Relaxed structures from a DFT study of these cases:
- TiCl4 adsorbed on a full inhibitor layer of butanethiol (bound by BuSH → C4H9S* + ½ H2; 5.6 per nm²) on bare TiN(100)
- the reaction TiCl4 → TiCl3* + Cl* at a full inhibitor layer of butanethiol (bound by BuSH → C4H9S* + ½ H2; 5.6 per nm²) on bare TiN(100)
- the reaction [C4H9S]* + TiCl4 → Cl* + [C4H9S]TiCl3* at a full inhibitor layer of butanethiol (bound by BuSH → C4H9S* + ½ H2; 5.6 per nm²) on bare TiN(100)
- TiCl4 adsorbed on a full inhibitor layer of butanethiol (bound by BuSH → C4H9S* + ½ H2; 5.6 per nm²), less one molecule per cell, on bare TiN(100)
- the reaction [C4H9S]* + TiCl4 → Cl* + [C4H9S]TiCl3 at a full inhibitor layer of butanethiol (bound by BuSH → C4H9S* + ½ H2; 5.6 per nm²), less one molecule per cell, on bare TiN(100)

They can include metastable forms and reference structures, such as a clean host or a free molecule. Learned potentials proposed many of the starting structures, and made any amorphous part.

A slab (C40Cl4H90N80S10Ti81), relaxed in r2SCAN+rVV10 with the first 80 atoms held:
305
Lattice="13.3585 0 0 0 13.3585 0 0 0 32.5" pbc="T T F"
N 0 0 6
N 6.679 0 6
Ti 4.676 0.668 6
Ti 11.355 0.668 6
N 2.672 1.336 6
N 9.351 1.336 6
Ti 0.668 2.004 6
Ti 7.347 2.004 6
N 5.343 2.672 6
N 12.023 2.672 6
Ti 3.34 3.34 6
Ti 10.019 3.34 6
N 1.336 4.008 6
N 8.015 4.008 6
Ti 6.011 4.676 6
Ti 12.691 4.676 6
N 4.008 5.343 6
N 10.687 5.343 6
Ti 2.004 6.011 6
Ti 8.683 6.011 6
N 0 6.679 6
N 6.679 6.679 6
Ti 4.676 7.347 6
Ti 11.355 7.347 6
N 2.672 8.015 6
N 9.351 8.015 6
Ti 0.668 8.683 6
Ti 7.347 8.683 6
N 5.343 9.351 6
N 12.023 9.351 6
Ti 3.34 10.019 6
Ti 10.019 10.019 6
N 1.336 10.687 6
N 8.015 10.687 6
Ti 6.011 11.355 6
Ti 12.691 11.355 6
N 4.008 12.023 6
N 10.687 12.023 6
Ti 2.004 12.691 6
Ti 8.683 12.691 6
Ti 0 0 8.112
Ti 6.679 0 8.112
N 4.676 0.668 8.112
N 11.355 0.668 8.112
Ti 2.672 1.336 8.112
Ti 9.351 1.336 8.112
N 0.668 2.004 8.112
N 7.347 2.004 8.112
Ti 5.343 2.672 8.112
Ti 12.023 2.672 8.112
N 3.34 3.34 8.112
N 10.019 3.34 8.112
Ti 1.336 4.008 8.112
Ti 8.015 4.008 8.112
N 6.011 4.676 8.112
N 12.691 4.676 8.112
Ti 4.008 5.343 8.112
Ti 10.687 5.343 8.112
N 2.004 6.011 8.112
N 8.683 6.011 8.112
Ti 0 6.679 8.112
Ti 6.679 6.679 8.112
N 4.676 7.347 8.112
N 11.355 7.347 8.112
Ti 2.672 8.015 8.112
Ti 9.351 8.015 8.112
N 0.668 8.683 8.112
N 7.347 8.683 8.112
Ti 5.343 9.351 8.112
Ti 12.023 9.351 8.112
N 3.34 10.019 8.112
N 10.019 10.019 8.112
Ti 1.336 10.687 8.112
Ti 8.015 10.687 8.112
N 6.011 11.355 8.112
N 12.691 11.355 8.112
Ti 4.008 12.023 8.112
Ti 10.687 12.023 8.112
N 2.004 12.691 8.112
N 8.683 12.691 8.112
Ti 4.696 0.644 10.244
Ti 11.384 0.651 10.25
Ti 0.652 1.947 10.213
Ti 3.338 3.338 10.206
Ti 10.009 3.327 10.244
Ti 5.997 4.652 10.234
Ti 12.663 4.68 10.231
N 3.994 5.35 10.246
N 10.679 5.336 10.241
Ti 1.981 6.023 10.219
Ti 8.698 6.007 10.232
N 6.678 6.674 10.242
Ti 11.344 7.349 10.228
Ti 4.67 7.361 10.208
Ti 0.668 8.697 10.227
Ti 7.346 8.695 10.217
Ti 3.332 10.013 10.235
Ti 10.048 10.031 10.237
Ti 6.042 11.37 10.234
Ti 12.706 11.386 10.242
Ti 1.98 12.705 10.238
N 0.001 13.35 10.207
N 2.683 1.331 10.255
N 9.356 1.331 10.281
Ti 7.341 1.984 10.255
N 5.336 2.657 10.277
N 12.021 2.667 10.263
N 1.32 4 10.251
N 8.004 4.001 10.261
N 13.342 6.685 10.269
N 2.666 8.01 10.266
N 9.347 8.022 10.266
N 5.341 9.362 10.252
N 12.032 9.354 10.284
N 1.338 10.695 10.257
N 8.034 10.683 10.281
N 4.01 12.01 10.284
N 10.693 12.026 10.258
Ti 8.684 12.692 10.258
N 6.693 13.355 10.259
N 0.697 1.934 12.232
N 3.311 3.403 12.218
Ti 1.306 4.035 12.244
Ti 6.68 6.684 12.239
N 4.696 0.597 12.274
N 11.402 0.677 12.297
Ti 9.336 1.391 12.349
N 10.02 3.336 12.298
Ti 7.947 4.033 12.336
N 5.955 4.673 12.341
N 12.698 4.674 12.326
Ti 4.006 5.346 12.342
Ti 10.672 5.309 12.322
N 1.907 5.985 12.261
N 8.672 6.025 12.336
N 11.301 7.336 12.287
N 4.715 7.381 12.252
N 0.71 8.706 12.254
N 7.287 8.657 12.264
N 3.28 9.989 12.275
N 10.089 10.044 12.275
N 6.072 11.372 12.282
N 12.717 11.351 12.286
Ti 4.068 11.979 12.35
N 1.996 12.748 12.283
N 8.707 12.673 12.339
Ti 2.663 1.331 12.377
N 7.332 2.014 12.367
Ti 5.297 2.63 12.358
Ti 12.062 2.617 12.378
Ti 13.326 6.711 12.384
Ti 2.672 7.973 12.354
Ti 9.352 8.013 12.39
Ti 5.337 9.344 12.385
Ti 12.046 9.309 12.4
Ti 8.043 10.64 12.367
Ti 1.329 10.733 12.383
Ti 10.718 12.032 12.412
Ti 6.707 13.349 12.574
Ti 13.346 13.349 13.025
S 3.526 2.255 14.498
S 3.583 6.518 14.481
S 9.054 9.225 14.54
S 13.235 2.126 14.592
S 13.121 8.174 14.616
S 5.11 10.425 14.553
S 1.419 11.899 14.617
S 11.218 12.681 14.66
Cl 10.869 5.123 14.765
S 6.783 0.485 14.871
S 7.539 4.843 14.908
Cl 9.63 2.018 14.972
H 1.388 5.704 15.084
H 5.205 4.566 15.324
H 2.683 4.62 15.631
C 2.381 5.669 15.552
H 6.971 8.583 15.594
H 3.103 9.547 15.575
H 4.217 0.258 15.676
H 8.23 7.347 15.789
C 8.03 8.419 15.822
H 4.475 8.471 15.762
C 4.17 9.516 15.819
H 2.525 0.674 15.922
C 3.535 1.084 15.888
C 6.086 4.414 15.949
H 11.135 7.719 15.933
H 9.613 11.571 15.948
H 7.298 11.736 15.933
C 12.207 7.646 16.124
H 11.118 10.695 16.086
C 0.781 11.145 16.141
H 13.059 11.065 16.07
C 10.687 11.697 16.104
H 6.169 3.355 16.189
Ti 9.281 3.98 16.151
H 1.175 10.128 16.17
H 5.657 12.253 16.241
C 6.688 12.601 16.205
C 12.53 2.168 16.268
H 11.876 3.043 16.322
H 12.434 6.589 16.273
H 11.925 1.277 16.421
H 1.983 7.368 16.789
H 5.723 6.304 16.909
C 2.378 6.355 16.909
H 1.058 1.538 17.044
H 0.79 3.256 17.128
C 3.882 1.808 17.18
H 4.938 2.085 17.165
H 3.317 2.746 17.221
C 6.094 5.309 17.183
H 3.414 6.469 17.239
C 8.413 8.987 17.184
C 4.464 10.057 17.208
H 8.215 10.064 17.196
C 0.302 2.29 17.275
H 9.495 8.877 17.314
H 12.273 9.472 17.275
H 5.548 10.161 17.321
H 4.049 11.064 17.324
H 2.297 12.102 17.314
H 0.76 12.933 17.328
H 10.494 0.071 17.354
C 12.599 8.434 17.373
C 1.218 11.939 17.361
C 10.954 12.436 17.403
H 7.125 5.449 17.514
H 0.331 8.468 17.462
H 12.029 12.599 17.526
C 7.088 13.191 17.545
H 8.157 0.062 17.552
H 6.583 0.792 17.682
H 0.549 5.537 17.699
Cl 9.917 5.526 17.687
Cl 8.371 2.799 17.848
H 1.975 4.58 18.045
C 1.604 5.609 17.985
H 4.255 4.661 18.133
H 4.375 8.147 18.164
H 2.86 9.005 18.186
H 7.86 7.231 18.275
C 7.7 8.308 18.348
H 6.62 8.464 18.258
C 3.939 9.141 18.305
H 4.125 0.048 18.395
H 2.518 0.735 18.437
C 3.578 0.996 18.432
C 5.322 4.738 18.365
H 5.673 3.719 18.539
H 9.316 11.64 18.535
H 10.922 7.788 18.552
H 10.752 10.655 18.601
H 7.203 11.302 18.584
C 10.404 11.693 18.615
C 13.225 2.134 18.731
H 11.228 3.003 18.697
H 12.334 6.797 18.743
C 12.009 7.838 18.651
H 1.33 10.263 18.697
H 13.144 11.066 18.704
C 0.862 11.251 18.674
H 5.657 12.087 18.712
C 6.732 12.281 18.716
H 12.828 1.122 18.876
H 12.511 4.17 18.991
C 12.188 3.146 19.195
H 1.442 7.311 19.316
H 0.76 2.205 19.362
C 1.745 6.264 19.351
H 5.219 6.596 19.5
C 5.538 5.558 19.63
C 3.912 1.738 19.718
H 2.784 6.234 19.687
C 8.186 8.783 19.712
C 4.254 9.638 19.708
H 4.976 1.979 19.776
H 3.361 2.681 19.778
H 9.254 8.585 19.834
H 10.483 0.05 19.938
H 6.598 5.572 19.896
C 12.356 8.592 19.93
H 11.917 9.591 19.946
H 5.334 9.708 19.866
H 8.035 9.856 19.852
H 3.833 10.631 19.88
C 1.279 12.036 19.91
H 2.356 12.208 19.926
C 10.793 12.36 19.927
H 0.796 13.015 19.944
H 1.131 5.764 20.103
H 0.075 8.71 20.059
H 11.875 12.338 20.077
C 7.133 12.875 20.058
H 8.204 13.078 20.098
H 6.617 0.463 20.232
H 12.008 3.06 20.268
H 4.985 5.14 20.474
H 7.66 8.266 20.517
H 3.847 8.968 20.468
H 3.655 1.144 20.598
H 11.977 8.055 20.803
H 1.012 11.499 20.823
H 10.328 11.864 20.782
H 6.885 12.203 20.883

A slab (C40Cl4H90N80S10Ti81, net moment 0.8 μB), relaxed in r2SCAN+rVV10 with the first 80 atoms held:
305
Lattice="13.3585 0 0 0 13.3585 0 0 0 32.5" pbc="T T F"
N 0 0 6
N 6.679 0 6
Ti 4.676 0.668 6
Ti 11.355 0.668 6
N 2.672 1.336 6
N 9.351 1.336 6
Ti 0.668 2.004 6
Ti 7.347 2.004 6
N 5.343 2.672 6
N 12.023 2.672 6
Ti 3.34 3.34 6
Ti 10.019 3.34 6
N 1.336 4.008 6
N 8.015 4.008 6
Ti 6.011 4.676 6
Ti 12.691 4.676 6
N 4.008 5.343 6
N 10.687 5.343 6
Ti 2.004 6.011 6
Ti 8.683 6.011 6
N 0 6.679 6
N 6.679 6.679 6
Ti 4.676 7.347 6
Ti 11.355 7.347 6
N 2.672 8.015 6
N 9.351 8.015 6
Ti 0.668 8.683 6
Ti 7.347 8.683 6
N 5.343 9.351 6
N 12.023 9.351 6
Ti 3.34 10.019 6
Ti 10.019 10.019 6
N 1.336 10.687 6
N 8.015 10.687 6
Ti 6.011 11.355 6
Ti 12.691 11.355 6
N 4.008 12.023 6
N 10.687 12.023 6
Ti 2.004 12.691 6
Ti 8.683 12.691 6
Ti 0 0 8.112
Ti 6.679 0 8.112
N 4.676 0.668 8.112
N 11.355 0.668 8.112
Ti 2.672 1.336 8.112
Ti 9.351 1.336 8.112
N 0.668 2.004 8.112
N 7.347 2.004 8.112
Ti 5.343 2.672 8.112
Ti 12.023 2.672 8.112
N 3.34 3.34 8.112
N 10.019 3.34 8.112
Ti 1.336 4.008 8.112
Ti 8.015 4.008 8.112
N 6.011 4.676 8.112
N 12.691 4.676 8.112
Ti 4.008 5.343 8.112
Ti 10.687 5.343 8.112
N 2.004 6.011 8.112
N 8.683 6.011 8.112
Ti 0 6.679 8.112
Ti 6.679 6.679 8.112
N 4.676 7.347 8.112
N 11.355 7.347 8.112
Ti 2.672 8.015 8.112
Ti 9.351 8.015 8.112
N 0.668 8.683 8.112
N 7.347 8.683 8.112
Ti 5.343 9.351 8.112
Ti 12.023 9.351 8.112
N 3.34 10.019 8.112
N 10.019 10.019 8.112
Ti 1.336 10.687 8.112
Ti 8.015 10.687 8.112
N 6.011 11.355 8.112
N 12.691 11.355 8.112
Ti 4.008 12.023 8.112
Ti 10.687 12.023 8.112
N 2.004 12.691 8.112
N 8.683 12.691 8.112
Ti 4.695 0.641 10.243
Ti 0.651 1.946 10.212
Ti 3.338 3.338 10.205
Ti 10.007 3.328 10.242
Ti 5.999 4.652 10.23
Ti 12.662 4.68 10.228
N 3.994 5.35 10.246
N 10.679 5.336 10.244
Ti 1.98 6.023 10.219
Ti 8.699 6.005 10.231
N 6.679 6.673 10.244
Ti 11.343 7.35 10.227
Ti 4.671 7.358 10.208
Ti 0.667 8.697 10.226
Ti 7.346 8.692 10.218
Ti 3.331 10.015 10.236
Ti 10.049 10.034 10.237
Ti 6.042 11.372 10.234
Ti 12.705 11.387 10.242
Ti 1.981 12.704 10.236
N 0 13.35 10.208
Ti 11.38 0.652 10.251
N 2.683 1.33 10.254
N 9.356 1.333 10.285
Ti 7.343 1.985 10.255
N 5.336 2.656 10.276
N 12.021 2.668 10.265
N 1.32 3.999 10.251
N 8.003 4.002 10.265
N 13.342 6.686 10.269
N 2.667 8.01 10.265
N 9.347 8.023 10.266
N 5.341 9.362 10.253
N 12.031 9.354 10.283
N 1.337 10.695 10.257
N 8.034 10.683 10.282
N 4.011 12.009 10.285
N 10.692 12.028 10.259
Ti 8.684 12.695 10.26
N 6.693 13.356 10.258
N 0.697 1.933 12.23
N 3.313 3.402 12.216
Ti 1.308 4.033 12.243
Ti 6.683 6.678 12.249
N 4.693 0.598 12.27
N 11.401 0.678 12.296
N 10.021 3.342 12.291
N 5.95 4.67 12.328
N 12.702 4.674 12.316
Ti 4.005 5.348 12.343
Ti 10.674 5.313 12.34
N 1.906 5.983 12.26
N 8.678 6.028 12.326
N 11.301 7.337 12.286
N 4.716 7.379 12.251
N 0.71 8.706 12.252
N 7.284 8.654 12.267
N 3.274 9.985 12.272
N 10.091 10.046 12.273
N 6.076 11.374 12.278
N 12.716 11.351 12.283
N 1.998 12.746 12.283
N 8.704 12.675 12.344
Ti 2.665 1.327 12.377
Ti 9.336 1.399 12.374
N 7.329 2.016 12.367
Ti 5.295 2.632 12.353
Ti 12.061 2.62 12.384
Ti 7.943 4.033 12.36
Ti 13.327 6.712 12.382
Ti 2.672 7.974 12.354
Ti 9.35 8.015 12.388
Ti 5.339 9.34 12.376
Ti 12.046 9.311 12.406
Ti 8.045 10.641 12.373
Ti 1.328 10.734 12.384
Ti 4.068 11.974 12.363
Ti 10.715 12.033 12.422
Ti 6.703 13.351 12.584
Ti 13.348 13.356 13.02
S 3.496 2.255 14.495
S 3.581 6.525 14.476
S 9.024 9.25 14.529
S 5.068 10.463 14.525
S 13.219 2.121 14.587
S 13.11 8.198 14.612
S 1.403 11.914 14.621
Cl 10.908 5.123 14.745
S 11.212 12.665 14.662
S 7.554 4.857 14.845
S 6.734 0.486 14.868
Cl 9.577 1.991 14.916
H 1.385 5.711 15.082
H 5.217 4.497 15.263
C 2.378 5.679 15.549
H 6.912 8.66 15.548
H 3.032 9.592 15.496
H 2.683 4.631 15.632
H 4.153 0.27 15.715
H 4.403 8.523 15.731
H 8.132 7.387 15.755
C 7.961 8.464 15.791
C 4.09 9.567 15.771
H 2.462 0.708 15.934
C 3.478 1.107 15.904
C 6.112 4.385 15.878
H 11.113 7.768 15.924
H 9.56 11.596 15.926
H 7.23 11.745 15.948
H 6.228 3.333 16.135
C 12.184 7.683 16.118
H 11.054 10.707 16.12
H 13.023 11.087 16.052
C 0.741 11.187 16.148
C 10.63 11.713 16.109
Ti 9.282 3.993 16.185
H 1.152 10.177 16.209
H 5.587 12.27 16.234
C 6.62 12.613 16.209
C 12.486 2.179 16.251
H 11.805 3.034 16.269
H 12.396 6.623 16.265
H 11.905 1.274 16.414
H 5.711 6.279 16.816
H 1.993 7.388 16.775
C 2.376 6.371 16.902
H 1.023 1.625 17.064
H 0.702 3.336 17.098
C 6.095 5.292 17.104
C 3.819 1.854 17.183
H 4.872 2.139 17.163
H 3.248 2.789 17.205
H 3.412 6.474 17.237
C 8.339 9.017 17.161
C 4.35 10.122 17.162
H 8.176 10.1 17.173
H 10.404 0.103 17.332
C 0.242 2.361 17.266
H 9.414 8.869 17.31
H 12.274 9.508 17.27
H 5.431 10.229 17.298
H 3.93 11.128 17.259
H 2.213 12.195 17.337
H 0.661 12.996 17.301
H 7.124 5.45 17.436
C 12.584 8.466 17.368
C 1.136 12.012 17.362
C 10.873 12.473 17.401
H 0.317 8.482 17.459
H 11.944 12.646 17.536
C 7.006 13.209 17.549
H 8.075 0.075 17.568
H 6.506 0.814 17.678
H 0.533 5.583 17.685
Cl 9.82 5.638 17.656
Cl 8.445 2.744 17.904
H 1.943 4.607 18.044
C 1.587 5.641 17.977
H 4.266 4.623 18.058
H 4.244 8.218 18.129
H 2.73 9.08 18.122
H 7.69 7.278 18.223
H 6.511 8.57 18.211
C 5.329 4.729 18.293
C 7.581 8.359 18.308
C 3.807 9.213 18.257
H 4.065 0.118 18.435
C 3.514 1.066 18.45
H 2.455 0.8 18.456
H 5.705 3.723 18.49
H 10.895 7.846 18.542
H 9.23 11.671 18.525
C 11.981 7.878 18.644
H 10.679 10.705 18.62
H 7.105 11.32 18.59
C 10.317 11.739 18.615
C 13.155 2.23 18.721
H 11.169 3.123 18.663
H 12.29 6.833 18.738
H 1.241 10.353 18.718
H 13.05 11.144 18.696
C 0.767 11.337 18.678
H 5.557 12.106 18.693
C 6.632 12.3 18.715
H 12.746 1.225 18.878
H 12.465 4.278 18.952
C 12.127 3.261 19.164
C 1.726 6.3 19.341
H 1.439 7.352 19.299
H 0.688 2.3 19.356
H 5.179 6.607 19.388
C 5.519 5.579 19.542
C 3.84 1.835 19.723
H 2.761 6.255 19.686
C 8.08 8.793 19.681
C 4.102 9.718 19.661
H 4.902 2.079 19.782
H 3.286 2.777 19.76
H 6.577 5.621 19.816
H 9.132 8.529 19.811
H 5.18 9.779 19.837
H 7.993 9.872 19.83
H 3.686 10.715 19.82
H 10.355 0.116 19.912
C 12.334 8.63 19.923
H 11.905 9.633 19.937
C 1.16 12.136 19.912
H 2.237 12.311 19.947
C 10.684 12.432 19.921
H 0.674 13.113 19.929
H 1.098 5.813 20.09
H 0.054 8.738 20.054
H 11.764 12.43 20.078
C 7.011 12.893 20.063
H 8.081 13.096 20.121
H 6.493 0.482 20.228
H 11.936 3.189 20.237
H 4.969 5.167 20.391
H 3.677 9.054 20.417
H 7.515 8.301 20.476
H 3.579 1.258 20.613
H 11.948 8.097 20.795
H 0.88 11.606 20.826
H 10.221 11.94 20.779
H 6.748 12.221 20.884

A slab (C36ClH81N80S9Ti80), relaxed in r2SCAN+rVV10 with the first 80 atoms held:
287
Lattice="13.3585 0 0 0 13.3585 0 0 0 32.5" pbc="T T F"
N 0 0 6
N 6.679 0 6
Ti 4.676 0.668 6
Ti 11.355 0.668 6
N 2.672 1.336 6
N 9.351 1.336 6
Ti 0.668 2.004 6
Ti 7.347 2.004 6
N 5.343 2.672 6
N 12.023 2.672 6
Ti 3.34 3.34 6
Ti 10.019 3.34 6
N 1.336 4.008 6
N 8.015 4.008 6
Ti 6.011 4.676 6
Ti 12.691 4.676 6
N 4.008 5.343 6
N 10.687 5.343 6
Ti 2.004 6.011 6
Ti 8.683 6.011 6
N 0 6.679 6
N 6.679 6.679 6
Ti 4.676 7.347 6
Ti 11.355 7.347 6
N 2.672 8.015 6
N 9.351 8.015 6
Ti 0.668 8.683 6
Ti 7.347 8.683 6
N 5.343 9.351 6
N 12.023 9.351 6
Ti 3.34 10.019 6
Ti 10.019 10.019 6
N 1.336 10.687 6
N 8.015 10.687 6
Ti 6.011 11.355 6
Ti 12.691 11.355 6
N 4.008 12.023 6
N 10.687 12.023 6
Ti 2.004 12.691 6
Ti 8.683 12.691 6
Ti 0 0 8.112
Ti 6.679 0 8.112
N 4.676 0.668 8.112
N 11.355 0.668 8.112
Ti 2.672 1.336 8.112
Ti 9.351 1.336 8.112
N 0.668 2.004 8.112
N 7.347 2.004 8.112
Ti 5.343 2.672 8.112
Ti 12.023 2.672 8.112
N 3.34 3.34 8.112
N 10.019 3.34 8.112
Ti 1.336 4.008 8.112
Ti 8.015 4.008 8.112
N 6.011 4.676 8.112
N 12.691 4.676 8.112
Ti 4.008 5.343 8.112
Ti 10.687 5.343 8.112
N 2.004 6.011 8.112
N 8.683 6.011 8.112
Ti 0 6.679 8.112
Ti 6.679 6.679 8.112
N 4.676 7.347 8.112
N 11.355 7.347 8.112
Ti 2.672 8.015 8.112
Ti 9.351 8.015 8.112
N 0.668 8.683 8.112
N 7.347 8.683 8.112
Ti 5.343 9.351 8.112
Ti 12.023 9.351 8.112
N 3.34 10.019 8.112
N 10.019 10.019 8.112
Ti 1.336 10.687 8.112
Ti 8.015 10.687 8.112
N 6.011 11.355 8.112
N 12.691 11.355 8.112
Ti 4.008 12.023 8.112
Ti 10.687 12.023 8.112
N 2.004 12.691 8.112
N 8.683 12.691 8.112
Ti 4.668 0.669 10.24
Ti 11.371 0.673 10.228
Ti 0.66 1.996 10.233
Ti 7.364 2.017 10.228
Ti 3.357 3.35 10.226
Ti 10.001 3.33 10.237
Ti 6.011 4.654 10.231
Ti 12.698 4.675 10.228
Ti 1.991 5.999 10.238
Ti 8.698 6.001 10.223
N 6.679 6.676 10.237
Ti 11.342 7.337 10.233
Ti 4.664 7.359 10.21
Ti 0.681 8.686 10.227
Ti 7.339 8.695 10.216
Ti 3.323 10.015 10.231
Ti 10.033 10.02 10.228
Ti 12.678 11.345 10.234
Ti 6.017 11.363 10.218
Ti 2.015 12.697 10.224
Ti 8.669 12.68 10.236
N 6.675 0.01 10.268
N 2.67 1.346 10.267
N 9.357 1.321 10.272
N 5.352 2.662 10.276
N 12.018 2.675 10.264
N 1.342 3.997 10.275
N 8.014 4.014 10.264
N 10.691 5.33 10.275
N 4.007 5.351 10.27
N 13.353 6.684 10.267
N 2.669 8.005 10.268
N 9.344 8.015 10.259
N 12.026 9.337 10.271
N 5.333 9.363 10.258
N 1.328 10.695 10.266
N 8.02 10.679 10.267
N 4.01 12.017 10.268
N 10.681 12.028 10.266
N 0.005 13.347 10.27
N 7.413 2.031 12.248
Ti 6.676 6.684 12.223
N 4.726 7.386 12.24
N 7.272 8.662 12.249
N 4.606 0.637 12.293
N 11.416 0.695 12.27
N 0.606 1.968 12.291
N 9.967 3.302 12.286
N 3.412 3.378 12.257
N 5.992 4.681 12.334
N 12.745 4.704 12.256
N 1.942 5.978 12.304
N 8.692 6.035 12.325
N 11.283 7.306 12.288
N 0.726 8.711 12.259
N 3.273 9.988 12.294
N 10.07 10.043 12.284
N 12.621 11.317 12.288
N 6.068 11.383 12.253
N 2.064 12.721 12.26
N 8.611 12.652 12.281
Ti 6.668 0.007 12.385
Ti 9.366 1.309 12.37
Ti 2.673 1.357 12.38
Ti 5.373 2.655 12.382
Ti 12.028 2.68 12.395
Ti 1.352 3.985 12.379
Ti 10.694 5.307 12.355
Ti 4.008 5.367 12.388
Ti 13.352 6.697 12.379
Ti 2.693 7.985 12.377
Ti 9.349 8.013 12.369
Ti 12.031 9.322 12.372
Ti 5.322 9.389 12.367
Ti 8.028 10.64 12.354
Ti 1.329 10.703 12.375
Ti 4.019 12.003 12.375
Ti 10.68 12.038 12.379
Ti 0.018 13.332 12.373
Ti 8.02 4.032 12.473
S 6.296 1.376 14.49
S 2.311 2.727 14.508
S 11.77 3.948 14.541
S 3.644 6.753 14.525
S 12.951 8.054 14.512
S 8.881 9.182 14.526
S 4.951 10.78 14.52
S 0.915 12.08 14.51
S 10.245 13.349 14.514
Cl 7.903 4.427 14.764
H 6.738 8.104 14.788
H 8.084 12.399 15.023
H 10.799 7.154 15.133
H 12.09 11.257 15.134
H 4.118 0.622 15.222
H 1.501 5.868 15.201
H 2.784 9.955 15.193
H 0.187 1.854 15.258
C 7.632 8.207 15.42
H 9.8 2.895 15.47
H 8.043 7.203 15.569
C 9.015 12.545 15.584
C 5.09 0.778 15.704
C 1.162 2.017 15.729
C 2.447 6.071 15.716
C 11.742 7.332 15.662
C 3.735 10.131 15.708
C 13.04 11.401 15.661
H 9.403 11.55 15.818
C 10.783 3.161 15.858
H 1.561 1.036 15.998
H 2.851 5.112 16.047
H 12.135 6.357 15.958
H 4.107 9.16 16.043
H 0.038 10.413 15.96
H 11.296 2.233 16.126
H 5.441 13.162 16.053
H 4.569 2.712 16.484
H 1.81 7.953 16.535
H 11.073 9.172 16.535
H 3.157 12.034 16.529
H 12.427 13.26 16.542
H 8.235 0.902 16.612
H 6.728 9.784 16.56
H 0.54 3.844 16.667
H 10.181 5.018 16.733
C 7.245 8.836 16.749
C 4.99 1.771 16.855
C 2.235 7.01 16.895
C 11.527 8.233 16.867
C 3.548 11.076 16.887
C 12.861 12.309 16.868
C 8.749 13.327 16.86
C 1.047 2.916 16.952
C 10.693 4.104 17.049
H 5.496 7.606 16.973
H 5.998 2.006 17.213
H 9.701 0.245 17.326
H 8.111 3.018 17.252
H 2.052 3.199 17.282
H 11.71 4.396 17.331
H 3.206 7.25 17.344
H 12.5 8.488 17.302
H 8.15 9.08 17.315
H 4.526 11.285 17.339
H 0.486 12.54 17.293
H 6.983 12.203 17.366
H 0.35 6.181 17.52
H 9.693 7.296 17.495
H 1.627 10.332 17.503
H 11.001 11.446 17.521
C 6.361 7.907 17.575
H 3.139 1.028 17.667
H 12.668 1.956 17.788
H 6.911 6.983 17.788
C 7.919 12.511 17.847
C 10.651 7.592 17.939
C 2.615 10.5 17.946
C 11.985 11.679 17.944
C 4.156 1.242 18.015
H 8.101 4.578 18.05
C 1.329 6.406 17.961
C 0.314 2.248 18.11
C 8.455 3.548 18.141
H 8.454 11.581 18.08
H 12.419 10.718 18.242
H 4.568 0.283 18.348
C 9.973 3.514 18.264
H 1.742 5.444 18.281
H 11.123 6.665 18.286
H 2.979 9.514 18.25
H 0.828 1.314 18.367
H 10.316 2.485 18.427
H 5.351 9.475 18.679
H 9.939 9.451 18.807
H 11.377 0.168 18.913
H 7.05 0.817 18.928
H 3.715 3.184 18.879
H 0.732 8.277 18.892
C 5.906 8.554 18.875
H 2.131 12.391 18.903
H 7.976 3.1 19.014
H 13.049 4.061 19.131
C 10.411 8.517 19.124
C 7.62 13.268 19.133
C 4.113 2.213 19.186
H 10.273 4.076 19.155
C 1.151 7.309 19.175
C 2.49 11.394 19.172
C 11.824 12.564 19.173
C 0.217 3.129 19.348
H 5.259 7.89 19.453
H 6.763 8.815 19.502
H 8.545 0.207 19.634
H 5.116 2.386 19.584
H 11.353 8.779 19.613
H 12.792 12.769 19.637
H 1.21 3.391 19.722
H 2.11 7.499 19.664
H 3.458 11.519 19.665
H 7.042 12.659 19.832
H 0.485 6.857 19.913
H 9.765 8.051 19.871
H 1.795 10.973 19.903
H 11.186 12.091 19.922
H 3.489 1.836 20
H 13.038 2.622 20.152
